Relaxed point defects in MgSnO3 (R3c)

Each is one defect in a periodic cell, named by the atoms that it adds and removes. Nearby atoms may have rearranged, and its site needn't be the most stable one. Unless it was free, the lattice is the bulk crystal's, which may come from another functional.

O in place of one Mg atom (Mg15O49Sn16, charge -4), loosely relaxed in r2SCAN:
80
Lattice="-5.2384 -9.0731 0 -10.4768 0 0 -5.2384 -3.0244 -9.3595" pbc="T T T"
Sn -7.87 -7.549 -9.357
Sn -13.082 -7.607 -9.3
Sn -15.69 -3.042 -9.35
Sn -10.45 -3.032 -9.341
O -11.279 -10.471 -8.463
O -8.887 -9.057 -8.517
O -13.867 -5.948 -8.457
O -11.487 -4.551 -8.455
O -13.877 -3.228 -8.498
O -16.398 -10.445 -8.388
O -14.127 -9.073 -8.395
O -11.266 -7.777 -8.365
O -16.528 -7.739 -8.422
O -8.619 -5.901 -8.409
O -6.278 -4.532 -8.439
O -8.641 -3.185 -8.44
Mg -18.263 -10.6 -7.698
Mg -15.701 -6.069 -7.604
Mg -10.471 -6.078 -7.604
Mg -13.102 -10.606 -7.529
Sn -13.107 -4.549 -7.06
Sn -10.461 -9.144 -7.003
Sn -7.834 -4.522 -6.972
Sn -15.717 -9.09 -6.938
O -9.27 -10.592 -6.448
O -14.873 -4.803 -6.169
O -17.531 -9.249 -6.096
O -12.27 -9.249 -6.063
O -9.671 -7.459 -6.087
O -14.944 -7.428 -6.102
O -12.041 -6.071 -6.114
O -6.821 -6.044 -6.1
O -9.691 -4.712 -6.114
O -12.327 -2.93 -6.13
O -7.172 -2.864 -6.101
O -14.655 -10.556 -6.048
Mg -13.12 -7.586 -5.257
Mg -7.799 -7.604 -5.239
Mg -10.514 -2.984 -5.247
Sn -10.461 -6.078 -4.683
Sn -5.214 -5.928 -4.69
Sn -2.975 -1.644 -4.713
Sn -7.676 -1.584 -4.579
O -5.12 -1.548 -4.22
O -13.91 -8.901 -3.816
O -8.535 -8.877 -3.759
O -11.513 -7.573 -3.75
O -6.23 -7.484 -3.766
O -13.884 -6.221 -3.757
O -8.953 -3.085 -3.796
O -11.375 -1.715 -3.777
O -8.657 -6.201 -3.748
O -11.236 -4.475 -3.737
O -6.096 -4.46 -3.663
O -3.413 -3.205 -3.588
Mg -15.755 -9.115 -3.008
Mg -10.469 -9.129 -2.956
Mg -13.021 -4.658 -2.832
Mg -7.88 -4.549 -2.836
O -6.925 -1.533 -2.76
Sn -5.233 -2.934 -2.598
Sn -10.49 -3.025 -2.372
Sn -13.129 -7.6 -2.345
Sn -7.83 -7.589 -2.335
O -9.698 -1.383 -1.452
O -6.799 -9.096 -1.423
O -14.946 -7.715 -1.429
O -9.65 -7.716 -1.411
O -7.111 -6.001 -1.361
O -12.316 -5.938 -1.411
O -9.455 -4.531 -1.399
O -4.196 -4.478 -1.409
O -4.46 -1.357 -1.413
O -6.95 -3.404 -1.289
O -12.223 -3.197 -1.336
O -12.112 -8.804 -1.136
Mg -7.737 -1.574 -0.857
Mg -5.234 -6.008 -0.601
Mg -2.618 -1.532 -0.581
Mg -10.48 -6.064 -0.548

O in place of one Mg atom (Mg15O49Sn16, charge +3, atomic moments summing to 0.8 μB), loosely relaxed in r2SCAN:
80
Lattice="-5.2384 -9.0731 0 -10.4768 0 0 -5.2384 -3.0244 -9.3595" pbc="T T T"
Sn -10.478 -12.083 -9.32
Sn -7.88 -7.597 -9.316
Sn -13.109 -7.502 -9.35
Sn -10.419 -3.034 -9.322
O -11.296 -10.407 -8.456
O -11.294 -7.665 -8.467
O -16.413 -10.459 -8.407
O -14.149 -8.99 -8.429
O -16.553 -7.748 -8.378
O -13.865 -5.87 -8.415
O -8.626 -5.935 -8.429
O -11.49 -4.5 -8.42
O -6.256 -4.519 -8.383
O -13.912 -3.16 -8.373
O -8.93 -9.101 -8.344
O -8.597 -3.181 -8.348
Mg -18.24 -10.595 -7.673
Mg -13.136 -10.5 -7.66
Mg -15.716 -6.091 -7.63
Mg -10.466 -6.032 -7.592
Sn -10.587 -8.98 -7.071
Sn -15.723 -9.088 -6.968
Sn -7.848 -4.631 -7.039
Sn -13.025 -4.525 -7.027
O -9.855 -10.818 -6.078
O -14.596 -10.584 -6.087
O -17.61 -9.315 -6.088
O -12.323 -9.205 -6.06
O -14.951 -7.403 -6.065
O -9.726 -7.446 -6.086
O -12.021 -6.011 -6.085
O -14.835 -4.886 -6.078
O -9.621 -4.693 -6.074
O -12.376 -2.862 -6.058
O -6.778 -2.76 -6.081
O -6.803 -6.021 -6.033
O -5.448 -2.739 -5.575
Mg -7.887 -7.603 -5.258
Mg -13.092 -7.502 -5.215
Mg -10.447 -3.035 -5.242
Sn -13.117 -10.488 -4.563
Sn -10.47 -6.052 -4.632
Sn -5.263 -6.113 -4.579
Sn -13.037 -1.573 -4.556
O -8.666 -8.992 -3.788
O -6.31 -7.622 -3.76
O -8.866 -2.994 -3.783
O -13.904 -8.868 -3.723
O -11.53 -7.529 -3.726
O -13.909 -6.199 -3.724
O -8.655 -6.242 -3.746
O -11.222 -4.386 -3.743
O -11.215 -1.668 -3.739
O -3.594 -3.007 -3.602
O -6.123 -1.623 -3.596
O -6.026 -4.545 -3.532
Mg -15.712 -9.077 -2.854
Mg -10.471 -9.036 -2.873
Mg -13.058 -4.578 -2.866
Mg -7.939 -4.533 -2.898
Sn -13.094 -7.556 -2.283
Sn -7.856 -7.591 -2.33
Sn -10.468 -3.016 -2.302
Sn -5.222 -3.009 -2.284
O -6.815 -9.065 -1.394
O -12.033 -9.033 -1.374
O -14.915 -7.718 -1.383
O -9.644 -7.723 -1.387
O -12.325 -5.92 -1.364
O -7.074 -5.899 -1.449
O -9.433 -4.512 -1.405
O -4.194 -4.526 -1.367
O -12.272 -3.203 -1.385
O -7.058 -3.164 -1.403
O -9.702 -1.365 -1.385
O -4.433 -1.361 -1.375
Mg -5.244 -6.051 -0.6
Mg -10.467 -6.045 -0.561
Mg -7.847 -1.488 -0.588
Mg -2.587 -1.536 -0.584

O in place of one Mg atom (Mg15O49Sn16, charge +1, atomic moments summing to 0.9 μB), loosely relaxed in r2SCAN:
80
Lattice="-5.2384 -9.0731 0 -10.4768 0 0 -5.2384 -3.0244 -9.3595" pbc="T T T"
Sn -7.876 -7.588 -9.322
Sn -10.436 -3.046 -9.322
Sn -5.24 -3.016 -9.325
O -11.285 -7.674 -8.454
O -16.418 -10.467 -8.385
O -11.286 -10.421 -8.445
O -8.922 -9.098 -8.354
O -14.16 -8.998 -8.407
O -16.559 -7.756 -8.368
O -13.858 -5.897 -8.43
O -8.639 -5.928 -8.432
O -11.51 -4.494 -8.394
O -6.262 -4.533 -8.407
O -13.917 -3.169 -8.384
O -8.607 -3.18 -8.356
Mg -18.256 -10.614 -7.656
Mg -13.128 -10.505 -7.644
Mg -15.696 -6.096 -7.589
Mg -10.481 -6.023 -7.592
Sn -10.575 -8.996 -7.063
Sn -7.837 -4.62 -7.045
Sn -13.08 -4.536 -6.995
Sn -15.724 -9.096 -6.948
O -9.801 -10.775 -6.076
O -14.585 -10.605 -6.078
O -17.622 -9.321 -6.079
O -12.322 -9.199 -6.071
O -9.71 -7.452 -6.083
O -12.023 -6.026 -6.084
O -6.82 -6.036 -6.06
O -14.866 -4.864 -6.12
O -9.617 -4.692 -6.077
O -12.364 -2.87 -6.064
O -6.803 -2.767 -6.107
O -14.98 -7.452 -6.036
O -5.407 -2.797 -5.643
Mg -7.861 -7.595 -5.233
Mg -13.119 -7.515 -5.217
Mg -10.444 -3.034 -5.24
Sn -13.081 -10.506 -4.56
Sn -10.473 -6.055 -4.639
Sn -5.258 -6.006 -4.6
Sn -13.057 -1.578 -4.556
O -8.644 -8.974 -3.763
O -8.86 -3.004 -3.769
O -13.893 -8.882 -3.719
O -6.297 -7.559 -3.747
O -11.524 -7.528 -3.718
O -13.895 -6.192 -3.723
O -8.668 -6.237 -3.738
O -11.224 -4.384 -3.748
O -11.215 -1.664 -3.743
O -6.054 -4.468 -3.629
O -3.57 -3.002 -3.617
O -6.124 -1.555 -3.579
Mg -15.715 -9.053 -2.883
Mg -10.467 -9.033 -2.854
Mg -7.875 -4.554 -2.891
Mg -13.063 -4.55 -2.863
Sn -5.244 -3.026 -2.397
Sn -7.848 -7.571 -2.311
Sn -13.1 -7.55 -2.288
Sn -10.452 -3.016 -2.304
O -6.813 -9.075 -1.401
O -14.922 -7.71 -1.384
O -9.646 -7.728 -1.373
O -12.318 -5.923 -1.361
O -7.117 -5.929 -1.378
O -9.44 -4.524 -1.41
O -4.186 -4.515 -1.382
O -12.242 -3.206 -1.362
O -7.05 -3.178 -1.397
O -9.688 -1.36 -1.395
O -4.463 -1.382 -1.374
O -12.056 -9.007 -1.336
Mg -5.261 -6.034 -0.617
Mg -7.835 -1.504 -0.571
Mg -2.608 -1.547 -0.603
Mg -10.465 -6.05 -0.54
Sn -7.865 -4.51 0

O in place of one Mg atom (Mg15O49Sn16, charge -1, atomic moments summing to 0.9 μB), loosely relaxed in r2SCAN:
80
Lattice="-5.2384 -9.0731 0 -10.4768 0 0 -5.2384 -3.0244 -9.3595" pbc="T T T"
Sn -13.109 -7.553 -9.34
Sn -7.873 -7.559 -9.318
Sn -10.469 -3.044 -9.328
Sn -5.241 -3.025 -9.287
O -16.463 -10.454 -8.407
O -11.275 -10.411 -8.435
O -8.916 -9.067 -8.404
O -14.145 -9.041 -8.399
O -16.543 -7.74 -8.388
O -11.279 -7.669 -8.45
O -13.869 -5.911 -8.44
O -8.629 -5.913 -8.395
O -11.531 -4.509 -8.393
O -6.284 -4.527 -8.404
O -13.889 -3.167 -8.401
O -8.665 -3.195 -8.429
Mg -18.289 -10.586 -7.61
Mg -13.136 -10.596 -7.562
Mg -15.708 -6.074 -7.568
Mg -10.476 -6.016 -7.578
Sn -10.55 -8.994 -7.059
Sn -15.736 -9.084 -6.953
Sn -13.101 -4.551 -6.971
Sn -7.85 -4.545 -6.967
O -9.424 -10.496 -6.075
O -17.59 -9.278 -6.064
O -12.292 -9.222 -6.077
O -9.702 -7.444 -6.076
O -12.044 -6.061 -6.077
O -6.831 -6.048 -6.065
O -14.86 -4.868 -6.124
O -9.69 -4.713 -6.072
O -12.343 -2.887 -6.054
O -7.26 -2.86 -6.103
O -4.978 -2.625 -6.099
O -14.702 -10.551 -6.045
O -14.975 -7.463 -6.043
Mg -13.129 -7.572 -5.217
Mg -7.852 -7.58 -5.221
Mg -10.457 -3.027 -5.224
Sn -10.487 -6.055 -4.642
Sn -5.245 -5.983 -4.644
Sn -13.069 -1.567 -4.564
Sn -7.798 -1.553 -4.634
O -13.849 -8.955 -3.726
O -8.625 -8.954 -3.731
O -11.518 -7.54 -3.721
O -6.277 -7.542 -3.73
O -13.9 -6.218 -3.716
O -8.674 -6.228 -3.732
O -11.244 -4.4 -3.723
O -8.906 -3.02 -3.717
O -11.242 -1.665 -3.711
O -6.056 -4.499 -3.597
O -3.536 -2.999 -3.584
O -6.097 -1.572 -3.6
Mg -15.694 -9.064 -2.884
Mg -10.469 -9.051 -2.864
Mg -13.075 -4.567 -2.855
Mg -7.881 -4.557 -2.875
Sn -5.243 -3.026 -2.426
Sn -13.102 -7.573 -2.303
Sn -7.847 -7.575 -2.304
Sn -10.463 -3.021 -2.286
O -6.811 -9.068 -1.385
O -14.917 -7.724 -1.38
O -9.668 -7.721 -1.392
O -12.327 -5.926 -1.372
O -7.117 -5.936 -1.364
O -9.45 -4.539 -1.391
O -4.187 -4.505 -1.383
O -7.053 -3.192 -1.394
O -9.698 -1.368 -1.374
O -4.479 -1.388 -1.382
O -12.063 -9.024 -1.343
O -12.25 -3.193 -1.343
Mg -5.246 -6.034 -0.616
Mg -7.843 -1.519 -0.562
Mg -2.63 -1.526 -0.556
Mg -10.479 -6.061 -0.534

O in place of one Mg atom (Mg15O49Sn16, charge -3, atomic moments summing to 0.9 μB), loosely relaxed in r2SCAN:
80
Lattice="-5.2384 -9.0731 0 -10.4768 0 0 -5.2384 -3.0244 -9.3595" pbc="T T T"
Sn -7.857 -7.564 -9.352
Sn -13.082 -7.625 -9.284
Sn -15.689 -3.055 -9.35
Sn -10.462 -3.028 -9.347
O -8.882 -9.068 -8.48
O -13.86 -5.943 -8.457
O -11.499 -4.547 -8.458
O -6.277 -4.548 -8.458
O -13.879 -3.213 -8.463
O -8.648 -3.199 -8.47
O -11.243 -10.486 -8.442
O -16.433 -10.448 -8.396
O -14.145 -9.098 -8.424
O -11.255 -7.785 -8.378
O -16.519 -7.739 -8.427
O -8.624 -5.913 -8.432
Mg -18.297 -10.599 -7.65
Mg -13.099 -10.619 -7.56
Mg -15.697 -6.069 -7.601
Mg -10.473 -6.085 -7.608
Sn -15.699 -9.093 -6.962
Sn -10.467 -9.142 -6.973
Sn -13.106 -4.552 -7.035
Sn -7.836 -4.542 -6.998
O -9.274 -10.542 -6.244
O -14.875 -4.802 -6.159
O -14.658 -10.564 -6.065
O -17.497 -9.242 -6.075
O -12.326 -9.221 -6.145
O -9.681 -7.453 -6.085
O -14.945 -7.434 -6.1
O -12.04 -6.062 -6.111
O -6.821 -6.05 -6.104
O -9.683 -4.724 -6.121
O -12.285 -2.93 -6.118
O -7.192 -2.882 -6.138
Mg -13.116 -7.583 -5.263
Mg -10.443 -3.017 -5.258
Mg -7.819 -7.591 -5.245
Sn -10.464 -6.069 -4.682
Sn -5.229 -5.942 -4.693
Sn -2.7 -1.593 -4.705
Sn -7.68 -1.58 -4.628
O -5.523 -1.448 -4.347
O -13.857 -8.919 -3.802
O -8.569 -8.938 -3.76
O -11.514 -7.551 -3.751
O -6.243 -7.508 -3.771
O -13.891 -6.196 -3.76
O -11.246 -4.439 -3.755
O -8.925 -3.079 -3.788
O -11.302 -1.697 -3.772
O -8.659 -6.223 -3.749
O -6.082 -4.467 -3.643
O -3.513 -3.036 -3.599
Mg -15.702 -9.093 -2.981
Mg -10.469 -9.098 -2.945
Mg -13.065 -4.571 -2.871
Mg -7.878 -4.569 -2.835
O -6.835 -1.628 -2.773
Sn -5.257 -3 -2.488
Sn -10.46 -3.04 -2.353
Sn -13.117 -7.565 -2.346
Sn -7.83 -7.604 -2.339
O -6.789 -9.105 -1.435
O -14.934 -7.723 -1.433
O -9.655 -7.727 -1.425
O -7.107 -6.014 -1.355
O -12.317 -5.909 -1.428
O -9.447 -4.546 -1.401
O -4.186 -4.496 -1.413
O -12.234 -3.195 -1.372
O -9.67 -1.389 -1.446
O -4.473 -1.365 -1.444
O -6.97 -3.404 -1.264
O -12.105 -8.836 -1.191
Mg -7.746 -1.574 -0.748
Mg -10.483 -6.071 -0.562
Mg -5.233 -6.032 -0.578
Mg -2.625 -1.536 -0.6

O in place of one Sn atom (Mg16O49Sn15, charge +2, atomic moments summing to 3.4 μB), loosely relaxed in r2SCAN:
80
Lattice="-5.2384 -9.0731 0 -10.4768 0 0 -5.2384 -3.0244 -9.3595" pbc="T T T"
Sn -18.301 -7.555 -9.331
Sn -13.098 -7.56 -9.308
Sn -10.473 -3.012 -9.305
O -6.433 -4.781 -8.454
O -14.305 -2.809 -8.525
O -5.177 -2.812 -8.462
O -11.051 -10.63 -8.445
O -16.484 -10.442 -8.394
O -14.109 -9.064 -8.397
O -8.904 -9.021 -8.397
O -11.272 -7.791 -8.39
O -16.498 -7.734 -8.404
O -8.61 -5.911 -8.409
O -13.864 -5.836 -8.421
O -11.62 -4.468 -8.401
O -8.647 -3.194 -8.41
Mg -10.477 -6.041 -7.601
Mg -13.121 -10.622 -7.544
Mg -18.297 -10.466 -7.521
Mg -15.686 -6.094 -7.548
Sn -15.689 -9.074 -6.968
Sn -10.402 -8.982 -6.891
Sn -13.052 -4.641 -6.878
Sn -7.898 -4.552 -6.919
O -14.648 -10.576 -6.073
O -9.423 -10.542 -6.072
O -12.247 -9.281 -6.127
O -17.51 -9.232 -6.053
O -14.918 -7.409 -6.08
O -9.625 -7.354 -6.051
O -12.009 -6.128 -6.075
O -14.913 -4.672 -6.117
O -9.732 -4.681 -6.091
O -12.379 -2.888 -6.145
O -7.061 -2.897 -6.099
O -6.797 -6.022 -6.044
Mg -10.499 -3.003 -5.26
Mg -13.084 -7.623 -5.247
Mg -7.797 -7.552 -5.213
Mg -5.227 -3.018 -5.223
Sn -5.226 -6.05 -4.626
Sn -10.452 -6.045 -4.619
Sn -7.845 -1.536 -4.632
Sn -2.614 -1.508 -4.621
O -13.824 -8.931 -3.769
O -11.473 -7.577 -3.751
O -13.864 -6.198 -3.762
O -11.27 -4.402 -3.762
O -8.89 -3.04 -3.753
O -11.271 -1.697 -3.774
O -8.623 -8.923 -3.727
O -6.274 -7.535 -3.727
O -8.636 -6.171 -3.722
O -5.986 -4.396 -3.724
O -3.658 -3.004 -3.743
O -6.034 -1.676 -3.722
Mg -15.694 -9.089 -2.86
Mg -10.453 -9.097 -2.872
Mg -13.104 -4.532 -2.888
Mg -7.827 -4.52 -2.875
Sn -13.023 -7.563 -2.345
Sn -7.872 -7.51 -2.313
Sn -10.489 -3.061 -2.329
Sn -5.222 -3.029 -2.296
O -6.887 -9.16 -1.61
O -14.938 -7.594 -1.621
O -9.587 -1.397 -1.605
O -9.68 -7.72 -1.393
O -12.304 -5.91 -1.403
O -9.419 -4.525 -1.386
O -4.17 -4.512 -1.389
O -12.291 -3.185 -1.409
O -7.028 -3.212 -1.367
O -4.487 -1.374 -1.366
O -12.093 -9.045 -1.329
O -7.059 -5.946 -1.326
Mg -5.181 -6.04 -0.574
Mg -7.882 -1.551 -0.609
Mg -2.611 -1.496 -0.567
Mg -10.466 -6.051 -0.544

O in place of one Sn atom (Mg16O49Sn15, charge -2), loosely relaxed in r2SCAN:
80
Lattice="-5.2384 -9.0731 0 -10.4768 0 0 -5.2384 -3.0244 -9.3595" pbc="T T T"
Sn -13.074 -7.558 -9.344
Sn -7.853 -7.545 -9.349
Sn -10.467 -3.028 -9.344
O -16.5 -10.456 -8.415
O -11.2 -10.365 -8.358
O -14.121 -9.062 -8.42
O -8.861 -9.025 -8.395
O -16.507 -7.725 -8.42
O -11.272 -7.69 -8.411
O -13.854 -5.911 -8.398
O -8.628 -5.905 -8.421
O -6.293 -4.608 -8.368
O -11.592 -4.466 -8.407
O -14.08 -3.184 -8.364
O -8.668 -3.178 -8.404
O -5.094 -3.043 -8.333
Mg -18.349 -10.556 -7.553
Mg -13.045 -10.607 -7.59
Mg -15.701 -6.061 -7.569
Mg -10.477 -6.021 -7.597
Sn -15.701 -9.08 -6.991
Sn -10.461 -9.05 -6.972
Sn -7.835 -4.542 -6.98
Sn -13.104 -4.576 -6.936
O -14.663 -10.577 -6.103
O -9.406 -10.55 -6.057
O -17.517 -9.232 -6.085
O -12.28 -9.226 -6.054
O -14.929 -7.424 -6.095
O -9.682 -7.397 -6.09
O -12.028 -6.058 -6.088
O -14.914 -4.712 -6.051
O -9.684 -4.695 -6.109
O -12.339 -2.893 -6.094
O -7.085 -2.878 -6.069
O -6.811 -6.04 -6.043
Mg -10.477 -3.017 -5.257
Mg -5.234 -3.016 -5.26
Mg -13.095 -7.579 -5.234
Mg -7.837 -7.566 -5.234
Sn -10.457 -6.049 -4.654
Sn -7.843 -10.558 -4.615
Sn -15.7 -6.075 -4.611
Sn -7.875 -1.516 -4.629
O -13.856 -8.927 -3.766
O -8.693 -8.899 -3.814
O -6.282 -7.555 -3.76
O -13.828 -6.16 -3.827
O -11.252 -4.404 -3.766
O -8.887 -3.086 -3.827
O -11.265 -1.683 -3.781
O -11.497 -7.545 -3.748
O -8.653 -6.193 -3.743
O -5.99 -4.396 -3.729
O -3.658 -2.998 -3.736
O -6.041 -1.679 -3.728
Mg -10.482 -9.081 -2.898
Mg -13.088 -4.526 -2.9
Mg -7.837 -4.54 -2.899
Mg -15.704 -9.069 -2.582
Sn -7.867 -7.56 -2.319
Sn -13.078 -7.54 -2.328
Sn -10.46 -3.041 -2.334
Sn -5.227 -3.028 -2.288
O -6.924 -9.059 -1.534
O -14.842 -7.61 -1.531
O -9.633 -1.478 -1.542
O -12.054 -9.055 -1.383
O -9.711 -7.706 -1.413
O -12.282 -5.876 -1.423
O -7.075 -5.902 -1.398
O -9.414 -4.552 -1.411
O -4.198 -4.537 -1.397
O -12.292 -3.184 -1.414
O -7.053 -3.162 -1.392
O -4.446 -1.378 -1.383
Mg -5.214 -6.211 -0.55
Mg -10.47 -6.044 -0.56
Mg -7.991 -1.462 -0.58
Mg -2.45 -1.421 -0.545

O in place of one Sn atom (Mg16O49Sn15, charge -4), loosely relaxed in r2SCAN:
80
Lattice="-5.2384 -9.0731 0 -10.4768 0 0 -5.2384 -3.0244 -9.3595" pbc="T T T"
Sn -13.056 -7.603 -9.328
Sn -7.883 -7.516 -9.344
Sn -10.497 -3.048 -9.336
O -13.535 -3.285 -8.455
O -16.521 -10.452 -8.42
O -11.448 -10.16 -8.381
O -14.179 -9.061 -8.423
O -8.887 -8.967 -8.388
O -16.532 -7.723 -8.426
O -11.289 -7.587 -8.393
O -13.85 -5.967 -8.409
O -8.72 -5.935 -8.428
O -6.413 -4.706 -8.372
O -11.457 -4.564 -8.407
O -8.711 -3.17 -8.402
O -20.08 -11.607 -8.316
Mg -18.456 -10.582 -7.609
Mg -13.105 -10.614 -7.585
Mg -15.714 -6.011 -7.623
Mg -10.461 -6.043 -7.55
Sn -15.742 -9.08 -7
Sn -10.533 -9.075 -7.008
Sn -13.069 -4.577 -6.973
Sn -7.832 -4.567 -7.011
O -14.698 -10.572 -6.09
O -17.543 -9.237 -6.086
O -14.947 -7.434 -6.099
O -9.719 -7.428 -6.062
O -12.037 -6.051 -6.058
O -14.902 -4.717 -6.08
O -9.666 -4.706 -6.075
O -7.112 -2.879 -6.061
O -12.319 -9.206 -5.987
O -6.84 -6.061 -6
O -12.339 -2.91 -6.019
O -9.451 -10.469 -5.943
Mg -5.234 -3.017 -5.316
Mg -13.119 -7.569 -5.225
Mg -7.865 -7.585 -5.225
Mg -10.48 -3.025 -5.241
Sn -15.715 -6.082 -4.632
Sn -10.462 -6.061 -4.646
Sn -7.88 -1.52 -4.63
Sn -2.613 -1.492 -4.614
O -13.873 -8.938 -3.755
O -8.68 -8.899 -3.78
O -6.295 -7.567 -3.767
O -13.832 -6.162 -3.849
O -5.994 -4.401 -3.75
O -8.898 -3.087 -3.818
O -11.272 -1.68 -3.759
O -11.502 -7.546 -3.729
O -8.666 -6.199 -3.727
O -11.252 -4.418 -3.744
O -3.664 -3.012 -3.734
O -6.056 -1.693 -3.717
Mg -10.478 -9.096 -2.9
Mg -13.103 -4.54 -2.901
Mg -7.836 -4.544 -2.899
Mg -15.71 -9.085 -2.591
Sn -13.079 -7.554 -2.324
Sn -7.867 -7.569 -2.305
Sn -10.465 -3.047 -2.318
Sn -5.229 -3.039 -2.292
O -14.881 -7.568 -1.64
O -6.92 -9.071 -1.535
O -9.616 -1.485 -1.548
O -12.032 -9.082 -1.433
O -9.716 -7.706 -1.405
O -12.298 -5.886 -1.42
O -7.078 -5.893 -1.433
O -9.425 -4.566 -1.411
O -4.207 -4.556 -1.42
O -12.311 -3.192 -1.434
O -7.064 -3.187 -1.422
O -4.439 -1.377 -1.411
Mg -7.96 -1.52 -0.595
Mg -5.225 -6.301 -0.501
Mg -10.49 -6.048 -0.548
Mg -2.437 -1.413 -0.508

O in place of one Sn atom (Mg16O49Sn15, charge +3, atomic moments summing to 4.2 μB), loosely relaxed in r2SCAN:
80
Lattice="-5.2384 -9.0731 0 -10.4768 0 0 -5.2384 -3.0244 -9.3595" pbc="T T T"
Sn -18.303 -7.564 -9.325
Sn -13.105 -7.558 -9.296
Sn -10.47 -3.005 -9.296
O -14.304 -2.805 -8.561
O -11.062 -10.626 -8.46
O -6.431 -4.777 -8.464
O -5.181 -2.805 -8.542
O -16.484 -10.44 -8.388
O -14.111 -9.063 -8.392
O -8.912 -9.033 -8.409
O -11.277 -7.787 -8.383
O -16.502 -7.735 -8.401
O -8.606 -5.915 -8.404
O -13.872 -5.821 -8.434
O -11.613 -4.463 -8.391
O -8.64 -3.193 -8.416
Mg -15.689 -6.093 -7.551
Mg -10.476 -6.039 -7.606
Mg -13.125 -10.622 -7.545
Mg -18.298 -10.468 -7.523
Sn -15.689 -9.071 -6.966
Sn -10.404 -8.984 -6.892
Sn -13.052 -4.638 -6.875
Sn -7.89 -4.552 -6.919
O -14.648 -10.569 -6.06
O -9.423 -10.542 -6.076
O -12.25 -9.28 -6.127
O -14.921 -7.408 -6.073
O -9.616 -7.361 -6.055
O -12.008 -6.131 -6.084
O -14.912 -4.669 -6.121
O -9.723 -4.674 -6.085
O -12.378 -2.883 -6.142
O -7.063 -2.896 -6.096
O -17.504 -9.234 -6.038
O -6.792 -6.025 -6.04
Mg -13.086 -7.621 -5.257
Mg -10.502 -2.997 -5.271
Mg -7.793 -7.552 -5.22
Mg -5.226 -3.015 -5.226
Sn -10.448 -6.052 -4.642
Sn -5.222 -6.039 -4.632
Sn -7.833 -1.531 -4.641
Sn -2.618 -1.515 -4.626
O -11.458 -7.589 -3.767
O -13.866 -6.213 -3.754
O -11.289 -4.418 -3.786
O -13.822 -8.943 -3.736
O -8.588 -8.928 -3.697
O -6.249 -7.511 -3.674
O -8.631 -6.156 -3.735
O -5.985 -4.392 -3.724
O -8.894 -2.999 -3.703
O -3.66 -3.004 -3.744
O -11.282 -1.706 -3.742
O -6.033 -1.673 -3.72
Mg -15.7 -9.095 -2.909
Mg -10.443 -9.107 -2.867
Mg -13.126 -4.537 -2.891
Mg -7.816 -4.507 -2.867
Sn -12.986 -7.549 -2.362
Sn -7.899 -7.477 -2.316
Sn -10.522 -3.132 -2.348
Sn -5.221 -3.028 -2.299
O -6.906 -9.172 -1.609
O -14.946 -7.591 -1.616
O -9.559 -1.43 -1.622
O -9.688 -7.716 -1.394
O -12.299 -5.906 -1.408
O -9.422 -4.537 -1.388
O -4.168 -4.507 -1.387
O -12.295 -3.186 -1.405
O -7.022 -3.224 -1.36
O -4.503 -1.372 -1.359
O -12.103 -9.033 -1.321
O -7.064 -5.948 -1.315
Mg -5.196 -5.999 -0.561
Mg -7.821 -1.564 -0.591
Mg -2.65 -1.525 -0.552
Mg -10.47 -6.054 -0.527

O in place of one Sn atom (Mg16O49Sn15, charge +1, atomic moments summing to 0.8 μB), loosely relaxed in r2SCAN:
80
Lattice="-5.2384 -9.0731 0 -10.4768 0 0 -5.2384 -3.0244 -9.3595" pbc="T T T"
Sn -18.3 -7.557 -9.338
Sn -13.093 -7.559 -9.315
Sn -10.488 -3.012 -9.313
O -10.273 -11.788 -8.86
O -10.998 -10.639 -8.389
O -16.485 -10.437 -8.395
O -14.102 -9.068 -8.4
O -8.886 -9.03 -8.387
O -11.263 -7.797 -8.4
O -16.494 -7.73 -8.401
O -13.865 -5.855 -8.402
O -8.609 -5.911 -8.412
O -6.41 -4.729 -8.445
O -11.63 -4.466 -8.398
O -8.665 -3.194 -8.41
O -14.232 -2.888 -8.396
Mg -13.099 -10.634 -7.555
Mg -10.485 -6.044 -7.599
Mg -18.299 -10.492 -7.507
Mg -15.692 -6.08 -7.542
Sn -15.685 -9.076 -6.966
Sn -10.396 -9.002 -6.9
Sn -13.067 -4.63 -6.877
Sn -7.894 -4.552 -6.929
O -14.646 -10.585 -6.087
O -12.245 -9.282 -6.132
O -17.507 -9.233 -6.052
O -14.92 -7.411 -6.082
O -9.638 -7.365 -6.055
O -12.013 -6.12 -6.082
O -14.921 -4.681 -6.1
O -9.73 -4.689 -6.099
O -12.37 -2.895 -6.123
O -7.062 -2.899 -6.097
O -9.415 -10.532 -6.029
O -6.798 -6.022 -6.045
Mg -10.492 -3.009 -5.251
Mg -13.084 -7.618 -5.238
Mg -7.805 -7.554 -5.214
Mg -5.228 -3.017 -5.224
Sn -5.222 -6.062 -4.61
Sn -10.462 -6.045 -4.617
Sn -7.857 -1.538 -4.631
Sn -2.605 -1.503 -4.602
O -13.841 -8.937 -3.775
O -13.841 -6.173 -3.807
O -11.265 -4.398 -3.758
O -8.886 -3.062 -3.784
O -11.261 -1.687 -3.776
O -8.647 -8.92 -3.732
O -11.496 -7.565 -3.744
O -6.289 -7.545 -3.738
O -8.646 -6.175 -3.727
O -5.99 -4.399 -3.719
O -3.658 -3.001 -3.729
O -6.043 -1.677 -3.723
Mg -10.484 -9.084 -2.869
Mg -13.096 -4.533 -2.891
Mg -7.836 -4.524 -2.882
Mg -15.686 -9.078 -2.759
Sn -13.086 -7.544 -2.327
Sn -7.875 -7.512 -2.316
Sn -10.473 -3.051 -2.326
Sn -5.231 -3.028 -2.292
O -6.933 -9.159 -1.614
O -14.918 -7.604 -1.573
O -9.639 -1.432 -1.549
O -9.684 -7.719 -1.39
O -12.3 -5.898 -1.403
O -9.415 -4.537 -1.387
O -4.178 -4.506 -1.384
O -12.29 -3.183 -1.404
O -7.043 -3.194 -1.366
O -4.49 -1.373 -1.365
O -12.093 -9.041 -1.344
O -7.061 -5.937 -1.34
Mg -10.468 -6.05 -0.55
Mg -5.174 -6.084 -0.593
Mg -7.935 -1.515 -0.594
Mg -2.605 -1.492 -0.566
